Relaxed surfaces of Hf6Nb2C7 (Fm-3m)

Miller indices refer to the conventional cell with roughly a = 9.2 Å. A slab's termination, or an adsorbate's site, needn't be the most stable one. Unless it was free, the lattice is the bulk crystal's, which may come from another functional.

A (100) slab with C3Hf4 beyond the crystal's formula (C17Hf16Nb4), relaxed in r2SCAN:
37
Lattice="6.4822 0 0 0 6.4822 0 0 0 24.1672" pbc="T T F"
C 3.241 0 7.426
C 0 3.241 7.426
C 3.241 3.241 7.532
Hf 1.663 1.663 7.592
Hf 4.819 1.663 7.592
Hf 1.663 4.819 7.592
Hf 4.819 4.819 7.592
Hf 0 0 9.834
C 1.62 1.62 9.766
C 4.862 1.62 9.766
Hf 3.241 3.241 9.829
C 1.62 4.862 9.766
C 4.862 4.862 9.766
Nb 3.241 0 9.868
Nb 0 3.241 9.868
C 0 0 12.084
C 3.241 0 12.084
Hf 1.584 1.584 12.084
Hf 4.898 1.584 12.084
C 0 3.241 12.084
Hf 1.584 4.898 12.084
Hf 4.898 4.898 12.084
Hf 0 0 14.333
Nb 3.241 0 14.3
Nb 0 3.241 14.3
Hf 3.241 3.241 14.339
C 1.62 1.62 14.401
C 4.862 1.62 14.401
C 1.62 4.862 14.401
C 4.862 4.862 14.401
Hf 1.663 1.663 16.575
Hf 4.819 1.663 16.575
C 3.241 3.241 16.635
Hf 1.663 4.819 16.575
Hf 4.819 4.819 16.575
C 3.241 0 16.741
C 0 3.241 16.741

A (100) slab with C4Hf8 beyond the crystal's formula (C32Hf32Nb8), relaxed in r2SCAN:
72
Lattice="6.4822 0 0 0 12.9643 0 0 0 24.1672" pbc="T T F"
C 3.241 6.482 7.441
C 0 3.207 7.455
C 3.241 3.232 7.504
C 3.241 9.732 7.504
C 0 9.757 7.455
Hf 1.615 1.723 7.576
Hf 4.867 1.723 7.576
Hf 1.666 4.844 7.599
Hf 4.816 4.844 7.599
Hf 1.666 8.12 7.599
Hf 4.816 8.12 7.599
Hf 1.615 11.241 7.576
Hf 4.867 11.241 7.576
C 1.625 1.612 9.744
C 4.857 1.612 9.744
C 1.625 11.353 9.744
C 4.857 11.353 9.744
Hf 0 0 9.841
Hf 3.241 3.232 9.82
C 1.62 4.859 9.77
C 4.862 4.859 9.77
Hf 0 6.482 9.836
C 1.62 8.106 9.77
C 4.862 8.106 9.77
Hf 3.241 9.732 9.82
Nb 0 3.243 9.878
Nb 3.241 6.482 9.875
Nb 0 9.721 9.878
Nb 3.241 0 9.957
C 0 0 12.085
C 3.241 0 12.077
Hf 1.581 1.59 12.09
Hf 4.902 1.59 12.09
C 0 3.241 12.084
Hf 1.581 4.892 12.077
Hf 4.902 4.892 12.077
C 0 6.482 12.082
C 3.241 6.482 12.09
Hf 1.581 8.072 12.077
Hf 4.902 8.072 12.077
C 0 9.723 12.084
Hf 1.581 11.374 12.09
Hf 4.902 11.374 12.09
Nb 3.241 6.482 14.21
Hf 0 0 14.332
Nb 3.241 0 14.293
Nb 0 3.239 14.289
Hf 3.241 3.25 14.347
Hf 0 6.482 14.326
Nb 0 9.726 14.289
Hf 3.241 9.714 14.347
C 1.62 1.623 14.397
C 4.862 1.623 14.397
C 1.625 4.87 14.423
C 4.857 4.87 14.423
C 1.625 8.094 14.423
C 4.857 8.094 14.423
C 1.62 11.341 14.397
C 4.862 11.341 14.397
Hf 1.666 1.638 16.568
Hf 4.816 1.638 16.568
Hf 1.615 4.759 16.591
Hf 4.867 4.759 16.591
Hf 1.615 8.206 16.591
Hf 4.867 8.206 16.591
Hf 1.666 11.326 16.568
Hf 4.816 11.326 16.568
C 3.241 0 16.726
C 3.241 3.25 16.663
C 0 3.275 16.713
C 0 9.69 16.713
C 3.241 9.715 16.663

A (100) slab with C6Hf4Nb4 beyond the crystal's formula (C34Hf28Nb12), relaxed in r2SCAN:
74
Lattice="9.1672 0 0 0 9.1672 0 0 0 24.2514" pbc="T T F"
Hf 0.123 0 7.442
C 2.293 0 7.498
C 4.63 2.29 7.501
C 9.111 2.257 7.508
C 2.302 4.584 7.516
Hf 4.533 4.584 7.469
C 4.63 6.877 7.501
C 9.111 6.911 7.508
Hf 4.49 0 7.564
Hf 0.046 4.584 7.589
C 6.859 4.584 7.557
Nb 2.305 2.327 7.733
Nb 6.87 2.462 7.73
Nb 6.87 6.705 7.73
Nb 2.305 6.84 7.733
C 4.585 0 9.81
C 2.296 2.294 9.798
C 6.877 2.295 9.805
C 0.01 4.584 9.831
C 2.296 6.873 9.798
C 6.877 6.872 9.805
Hf 2.334 0 9.879
Hf 6.835 0 9.903
Hf 4.591 2.244 9.865
Hf 9.163 2.328 9.862
Hf 2.25 4.584 9.885
Hf 6.927 4.584 9.905
Hf 9.163 6.84 9.862
Hf 4.591 6.923 9.865
C 2.292 0 12.126
Hf 4.572 0 12.077
C 6.875 0 12.126
Nb 2.292 2.303 12.126
C 4.591 2.288 12.126
Nb 6.875 2.302 12.126
C 9.16 2.288 12.125
Hf 0.004 4.584 12.081
C 2.292 4.584 12.126
C 6.875 4.584 12.126
Nb 2.292 6.864 12.126
C 4.591 6.879 12.126
Nb 6.875 6.865 12.126
C 9.16 6.879 12.125
Hf 0.011 0 12.175
Hf 4.58 4.584 12.17
Hf 6.916 0 14.348
Hf 6.824 4.584 14.347
Hf 2.249 0 14.373
C 9.166 0 14.442
Hf 9.16 2.244 14.387
Hf 4.588 2.328 14.389
C 6.874 2.295 14.447
Hf 2.334 4.584 14.366
C 4.573 4.584 14.42
Hf 4.588 6.84 14.389
C 6.874 6.872 14.447
Hf 9.16 6.923 14.387
C 2.288 2.294 14.454
C 2.288 6.873 14.454
Nb 2.278 2.327 16.518
Nb 6.881 2.462 16.522
Nb 6.881 6.705 16.522
Nb 2.278 6.84 16.518
Hf 0.093 0 16.687
C 4.639 2.257 16.744
C 2.281 4.584 16.736
Hf 4.537 4.584 16.663
C 6.892 4.584 16.694
C 4.639 6.911 16.744
C 2.291 0 16.753
Hf 4.461 0 16.81
C 9.121 2.29 16.751
Hf 0.051 4.584 16.782
C 9.121 6.877 16.751

A (100) slab with C4Hf2Nb2 beyond the crystal's formula (C18Hf14Nb6), relaxed in r2SCAN:
38
Lattice="6.4822 0 0 0 6.4822 0 0 0 24.2514" pbc="T T F"
Hf 0 0 7.447
C 1.611 1.611 7.531
C 4.871 1.611 7.531
C 1.611 4.871 7.531
C 4.871 4.871 7.531
Hf 3.241 3.241 7.571
Nb 3.241 0 7.725
Nb 0 3.241 7.725
C 3.241 0 9.787
C 0 3.241 9.787
C 3.241 3.241 9.81
Hf 1.648 1.648 9.872
Hf 4.834 1.648 9.872
Hf 1.648 4.834 9.872
Hf 4.834 4.834 9.872
Nb 3.241 0 12.126
C 1.621 1.621 12.126
C 4.862 1.621 12.126
Nb 0 3.241 12.126
Hf 3.241 3.241 12.076
C 1.621 4.862 12.126
C 4.862 4.862 12.126
Hf 0 0 12.176
C 0 0 14.441
Hf 1.593 1.593 14.38
Hf 4.889 1.593 14.38
Hf 1.593 4.889 14.38
Hf 4.889 4.889 14.38
C 3.241 0 14.464
C 0 3.241 14.464
Nb 3.241 0 16.526
Nb 0 3.241 16.526
Hf 0 0 16.68
C 1.63 1.63 16.72
C 4.852 1.63 16.72
C 1.63 4.852 16.72
C 4.852 4.852 16.72
Hf 3.241 3.241 16.805

A (100) slab with C4Hf4Nb4 beyond the crystal's formula (C32Hf28Nb12), relaxed in r2SCAN:
72
Lattice="9.1672 0 0 0 9.1672 0 0 0 24.2514" pbc="T T F"
C 2.291 0.008 7.485
C 9.162 2.284 7.515
C 2.322 4.543 7.502
C 6.869 4.579 7.515
Hf 4.545 4.69 7.498
C 4.592 6.875 7.482
C 9.13 6.905 7.501
Hf 0.103 9.126 7.495
Hf 0.039 4.624 7.61
Hf 4.509 9.093 7.565
Nb 2.139 2.321 7.73
Nb 7.035 2.449 7.716
Nb 6.911 6.726 7.73
Nb 2.28 6.868 7.739
C 4.583 -0.001 9.802
C 2.287 2.297 9.803
C 6.869 2.287 9.795
C 2.293 6.877 9.81
C 6.882 6.874 9.803
Hf 2.338 0.007 9.871
Hf 6.832 0.009 9.896
Hf 4.593 2.241 9.889
Hf 9.155 2.335 9.892
C 0.011 4.595 9.859
Hf 2.247 4.583 9.876
Hf 6.924 4.574 9.889
Hf 9.164 6.838 9.885
Hf 4.593 6.924 9.868
C 2.292 0 12.126
C 6.875 0 12.126
Nb 2.283 2.295 12.132
C 4.584 2.292 12.097
Nb 6.879 2.3 12.122
C 9.164 2.298 12.136
Hf 0.003 4.583 12.086
C 2.292 4.584 12.126
C 6.875 4.584 12.126
Nb 2.3 6.873 12.12
C 4.587 6.869 12.116
Nb 6.872 6.867 12.13
Hf 4.577 9.164 12.068
Hf 0.007 0.004 12.184
Hf 4.581 4.584 12.165
C 0 6.875 12.155
C 0.001 0.001 14.449
Hf 9.157 2.243 14.384
C 2.291 2.29 14.441
Hf 4.586 2.33 14.366
C 6.869 2.294 14.448
Hf 2.336 4.585 14.376
C 4.572 4.572 14.393
Hf 6.827 4.593 14.362
Hf 4.596 6.833 14.359
C 2.297 6.87 14.449
Hf 9.157 6.926 14.363
Hf 2.245 9.16 14.38
Hf 6.919 9.159 14.356
C 6.881 6.881 14.456
Nb 2.303 2.299 16.513
Nb 6.84 2.441 16.521
Nb 6.715 6.718 16.535
Nb 2.445 6.846 16.522
Hf 4.544 4.543 16.642
Hf 0.075 0.074 16.686
C 2.262 4.624 16.749
C 6.882 4.589 16.737
C 4.589 6.883 16.737
Hf 4.48 0.042 16.756
C 4.621 2.263 16.751
C 9.158 2.292 16.769
Hf 0.039 4.477 16.753
C 2.293 9.16 16.767

A (100) slab with CHf4 beyond the crystal's formula (C15Hf16Nb4), relaxed in r2SCAN:
35
Lattice="6.4822 0 0 0 6.4822 0 0 0 24.1672" pbc="T T F"
C 3.241 0 7.481
C 3.241 3.241 7.49
Hf 1.702 1.619 7.585
Hf 4.78 1.619 7.585
Hf 1.702 4.864 7.585
Hf 4.78 4.864 7.585
Hf 0 0 9.835
C 1.615 1.625 9.754
C 4.868 1.625 9.754
Hf 3.241 3.241 9.812
C 1.615 4.857 9.754
C 4.868 4.857 9.754
Nb 3.241 0 9.877
Nb 0 3.241 9.948
C 0 0 12.084
C 3.241 0 12.084
Hf 1.594 1.577 12.084
Hf 4.888 1.577 12.084
C 0 3.241 12.084
Hf 1.594 4.905 12.084
Hf 4.888 4.905 12.084
Nb 0 3.241 14.219
Hf 0 0 14.332
Nb 3.241 0 14.29
C 1.615 1.625 14.413
C 4.868 1.625 14.413
Hf 3.241 3.241 14.355
C 1.615 4.857 14.413
C 4.868 4.857 14.413
Hf 1.702 1.619 16.582
Hf 4.78 1.619 16.582
Hf 1.702 4.864 16.582
Hf 4.78 4.864 16.582
C 3.241 0 16.686
C 3.241 3.241 16.677
